Relaxed point defects in CuI (Pbam)

Each is one defect in a periodic cell, named by the atoms that it adds and removes. Nearby atoms may have rearranged, and its site needn't be the most stable one. Unless it was free, the lattice is the bulk crystal's, which may come from another functional.

Te in place of one I atom (Cu32I31Te, charge -1), relaxed in r2SCAN+rVV10:
64
Lattice="0 7.0501 -8.316 0 7.0501 8.316 14.2905 0 0" pbc="T T T"
Cu 12.17 6.474 -6.279
Cu 2.087 7.695 -6.327
I 9.605 5.566 -6.24
I 4.705 8.528 -6.221
Cu 8.621 4.331 -4.17
I 6.048 5.283 -4.176
I 13.217 5.285 -4.157
Cu 1.578 6.275 -4.203
Cu 12.818 7.862 -4.18
Cu 5.661 9.761 -4.15
I 1.086 8.819 -4.127
I 8.237 8.804 -4.149
Cu 9.333 2.934 -2.093
Cu 4.962 4.096 -2.079
I 2.453 5.009 -2.091
I 9.591 5.567 -2.086
Cu 12.109 6.474 -2.091
Cu 2.188 7.622 -2.082
I 4.706 8.52 -2.067
I 11.837 9.091 -2.085
Cu 9.33 9.997 -2.077
Cu 4.862 11.151 -2.084
I 11.831 2.004 -2.036
I 2.402 12.062 -2.04
Cu 13.231 0.713 0
I 8.231 1.752 -0.003
Te 1.164 1.913 -0.002
Cu 5.665 2.702 0.002
Cu 8.612 4.32 -0.015
I 6.059 5.29 -0.003
I 13.199 5.288 -0.001
Cu 1.478 6.239 -0.005
Cu 12.813 7.858 0.004
I 1.09 8.816 -0.002
I 8.238 8.802 -0.002
Cu 5.668 9.777 0.002
Cu 8.623 11.389 -0.006
I 13.096 12.186 -0.006
I 6.045 12.33 -0.003
Cu 1.235 13.463 -0.005
I 11.831 2.001 2.038
I 2.404 12.062 2.029
Cu 9.333 2.936 2.078
Cu 4.962 4.095 2.073
I 2.451 5.011 2.085
I 9.589 5.565 2.066
Cu 12.108 6.474 2.091
Cu 2.186 7.623 2.077
I 4.705 8.519 2.07
I 11.839 9.091 2.09
Cu 9.331 9.997 2.07
Cu 4.863 11.151 2.079
Cu 8.621 4.33 4.147
I 1.085 8.821 4.124
I 8.237 8.803 4.145
I 6.047 5.284 4.171
I 13.212 5.286 4.157
Cu 1.574 6.278 4.195
Cu 12.819 7.862 4.185
Cu 5.661 9.761 4.152
I 9.598 5.566 6.227
I 4.707 8.528 6.223
Cu 12.151 6.476 6.275
Cu 2.088 7.695 6.323

Te in place of one I atom (Cu32I31Te, charge +1), relaxed in r2SCAN+rVV10:
64
Lattice="0 7.0501 -8.316 0 7.0501 8.316 14.2905 0 0" pbc="T T T"
Cu 12.106 6.459 -6.255
Cu 2.095 7.743 -6.325
I 9.583 5.567 -6.228
I 4.692 8.551 -6.217
I 6.04 5.303 -4.157
I 13.201 5.284 -4.158
Cu 1.482 6.281 -4.206
Cu 12.812 7.862 -4.178
I 1.096 8.844 -4.156
Cu 5.707 9.79 -4.153
Cu 8.629 4.335 -4.145
I 8.261 8.803 -4.148
Cu 9.34 2.927 -2.058
Cu 4.962 4.109 -2.08
I 2.442 5.033 -2.114
I 9.601 5.552 -2.065
Cu 12.112 6.469 -2.086
Cu 2.182 7.643 -2.09
I 4.709 8.562 -2.081
I 11.847 9.087 -2.09
Cu 9.331 9.997 -2.065
Cu 4.95 11.192 -2.071
I 11.869 1.999 -2.021
I 2.416 12.13 -2.038
Cu 13.224 0.742 -0.012
I 8.234 1.749 0.007
Te 1.178 1.936 -0.017
Cu 5.669 2.702 0.005
Cu 8.619 4.33 0.014
I 6.045 5.289 0
I 13.209 5.287 0
Cu 1.475 6.245 -0.017
Cu 12.812 7.861 0.001
I 1.105 8.828 -0.01
I 8.24 8.809 0.005
Cu 5.674 9.774 0.011
Cu 8.626 11.391 0.005
I 13.107 12.223 0
I 6.056 12.354 0
Cu 1.179 13.482 -0.026
I 11.887 2 2.013
I 2.418 12.128 2.021
Cu 9.347 2.922 2.09
Cu 4.965 4.109 2.082
I 2.442 5.031 2.095
I 9.604 5.547 2.09
Cu 12.115 6.467 2.085
Cu 2.181 7.638 2.069
I 4.702 8.557 2.086
I 11.843 9.082 2.094
Cu 9.328 9.994 2.087
Cu 4.949 11.191 2.072
I 1.091 8.848 4.127
Cu 8.625 4.331 4.169
I 6.038 5.31 4.164
I 13.2 5.28 4.159
Cu 1.483 6.282 4.181
Cu 12.815 7.854 4.182
I 8.242 8.809 4.166
Cu 5.682 9.781 4.172
I 9.582 5.571 6.242
I 4.678 8.549 6.23
Cu 12.104 6.456 6.254
Cu 2.092 7.746 6.284

Te in place of one I atom (Cu32I31Te, charge +3), relaxed in r2SCAN+rVV10:
64
Lattice="0 7.0501 -8.316 0 7.0501 8.316 14.2905 0 0" pbc="T T T"
Cu 12.099 6.447 -6.265
Cu 2.153 7.729 -6.284
I 9.563 5.56 -6.225
I 4.708 8.568 -6.237
I 6.027 5.311 -4.169
I 13.177 5.285 -4.16
Cu 1.478 6.244 -4.178
Cu 12.809 7.869 -4.174
I 1.11 8.825 -4.164
I 8.288 8.792 -4.16
Cu 5.766 9.762 -4.169
Cu 8.609 4.32 -4.144
Cu 9.345 2.912 -2.05
Cu 4.96 4.125 -2.104
I 2.432 5.04 -2.082
I 9.58 5.548 -2.074
Cu 12.107 6.464 -2.093
Cu 2.183 7.642 -2.066
I 4.711 8.583 -2.095
I 11.858 9.09 -2.093
Cu 9.328 9.988 -2.072
Cu 4.941 11.207 -2.088
I 11.885 1.988 -2.029
I 2.392 12.129 -2.022
Cu 13.23 0.793 -0.008
I 8.248 1.75 0.011
Te 1.204 1.92 0.019
Cu 5.707 2.718 -0.016
Cu 8.62 4.333 0.006
I 6.036 5.298 -0.007
I 13.161 5.284 -0.003
Cu 1.403 6.242 0.004
Cu 12.809 7.872 -0.002
I 1.115 8.831 0.003
I 8.249 8.818 0.004
Cu 5.672 9.776 -0.001
Cu 8.629 11.401 0
I 13.102 12.252 0
I 6.046 12.357 -0.011
Cu 1.224 13.463 -0.002
I 11.912 1.999 2.012
I 2.401 12.125 2.022
Cu 9.376 2.91 2.089
Cu 4.961 4.117 2.073
I 2.437 5.048 2.099
I 9.579 5.538 2.097
Cu 12.107 6.464 2.075
Cu 2.183 7.646 2.091
I 4.706 8.582 2.087
I 11.857 9.086 2.089
Cu 9.327 9.984 2.088
Cu 4.951 11.206 2.062
Cu 8.536 4.328 4.154
I 5.999 5.317 4.154
I 13.18 5.283 4.151
Cu 1.475 6.257 4.184
Cu 12.809 7.868 4.173
I 1.102 8.836 4.17
I 8.273 8.794 4.164
Cu 5.759 9.771 4.166
I 9.555 5.562 6.224
Cu 12.094 6.435 6.242
I 4.685 8.57 6.219
Cu 2.099 7.746 6.31

Te in place of one I atom (Cu32I31Te, atomic moments summing to 0.9 μB), relaxed in r2SCAN+rVV10:
64
Lattice="0 7.0501 -8.316 0 7.0501 8.316 14.2905 0 0" pbc="T T T"
Cu 12.105 6.459 -6.256
Cu 2.091 7.705 -6.329
I 9.586 5.568 -6.238
I 4.699 8.528 -6.225
Cu 8.623 4.327 -4.165
I 6.046 5.285 -4.16
I 13.203 5.278 -4.16
Cu 1.509 6.266 -4.199
Cu 12.818 7.856 -4.181
I 8.25 8.799 -4.157
Cu 5.667 9.763 -4.156
I 1.1 8.823 -4.149
Cu 9.334 2.929 -2.084
Cu 4.961 4.101 -2.079
I 2.447 5.016 -2.101
I 9.599 5.553 -2.082
Cu 12.111 6.47 -2.087
Cu 2.185 7.63 -2.082
I 4.707 8.531 -2.073
I 11.845 9.084 -2.093
Cu 9.33 9.996 -2.077
Cu 4.945 11.162 -2.075
I 11.856 1.997 -2.028
I 2.416 12.091 -2.035
Cu 13.216 0.723 -0.006
I 8.226 1.743 -0.004
Te 1.169 1.912 -0.008
Cu 5.666 2.706 0.004
Cu 8.609 4.313 -0.014
I 6.05 5.287 0
I 13.207 5.284 0
Cu 1.48 6.234 -0.005
Cu 12.815 7.856 0.004
I 1.098 8.816 -0.002
I 8.244 8.802 0
Cu 5.682 9.767 0.004
Cu 8.625 11.385 -0.005
I 13.099 12.207 0.001
I 6.06 12.341 -0.002
Cu 1.183 13.463 -0.026
I 11.874 1.998 2.017
I 2.427 12.09 2.028
Cu 9.337 2.926 2.07
Cu 4.961 4.099 2.078
I 2.447 5.017 2.098
I 9.599 5.547 2.066
Cu 12.111 6.469 2.087
Cu 2.184 7.63 2.076
I 4.705 8.529 2.078
I 11.842 9.083 2.098
Cu 9.33 9.996 2.077
Cu 4.953 11.161 2.073
Cu 8.621 4.322 4.145
I 1.093 8.831 4.137
I 6.046 5.288 4.164
I 13.203 5.274 4.158
Cu 1.51 6.27 4.188
Cu 12.821 7.849 4.185
I 8.234 8.801 4.155
Cu 5.667 9.758 4.165
I 9.583 5.567 6.227
I 4.682 8.531 6.236
Cu 12.104 6.459 6.256
Cu 2.092 7.707 6.301

Te in place of one I atom (Cu32I31Te, charge +2, atomic moments summing to 0.9 μB), relaxed in r2SCAN+rVV10:
64
Lattice="0 7.0501 -8.316 0 7.0501 8.316 14.2905 0 0" pbc="T T T"
Cu 12.103 6.441 -6.264
Cu 2.102 7.739 -6.308
I 9.576 5.558 -6.224
I 4.689 8.552 -6.226
I 6.033 5.303 -4.161
I 13.191 5.28 -4.157
Cu 1.475 6.263 -4.194
Cu 12.81 7.86 -4.181
I 1.099 8.834 -4.164
I 8.284 8.788 -4.159
Cu 5.757 9.765 -4.168
Cu 8.625 4.328 -4.139
Cu 9.344 2.913 -2.051
Cu 4.963 4.115 -2.089
I 2.444 5.036 -2.105
I 9.597 5.543 -2.063
Cu 12.11 6.463 -2.09
Cu 2.185 7.643 -2.088
I 4.709 8.569 -2.096
I 11.851 9.081 -2.099
Cu 9.328 9.987 -2.063
Cu 4.955 11.189 -2.089
I 11.875 1.984 -2.028
I 2.408 12.121 -2.041
Cu 13.224 0.746 -0.014
I 8.23 1.745 0.007
Te 1.185 1.917 -0.013
Cu 5.665 2.703 -0.003
Cu 8.616 4.325 0.012
I 6.042 5.287 0
I 13.194 5.286 0.001
Cu 1.456 6.249 -0.018
Cu 12.813 7.863 -0.005
I 1.108 8.829 -0.009
I 8.245 8.81 0.005
Cu 5.669 9.768 0
Cu 8.625 11.393 0.005
I 13.107 12.222 0.002
I 6.048 12.351 -0.008
Cu 1.212 13.461 -0.028
I 11.905 1.988 2.004
I 2.409 12.128 2.019
Cu 9.371 2.903 2.082
Cu 4.964 4.108 2.079
I 2.442 5.033 2.087
I 9.599 5.535 2.092
Cu 12.112 6.464 2.079
Cu 2.181 7.639 2.073
I 4.701 8.564 2.082
I 11.846 9.078 2.09
Cu 9.326 9.988 2.091
Cu 4.953 11.193 2.061
I 1.092 8.834 4.143
Cu 8.616 4.316 4.16
I 6.036 5.302 4.158
I 13.19 5.278 4.154
Cu 1.476 6.258 4.169
Cu 12.809 7.859 4.178
I 8.25 8.805 4.164
Cu 5.693 9.779 4.168
I 9.572 5.561 6.24
I 4.675 8.556 6.223
Cu 12.1 6.437 6.254
Cu 2.095 7.734 6.282
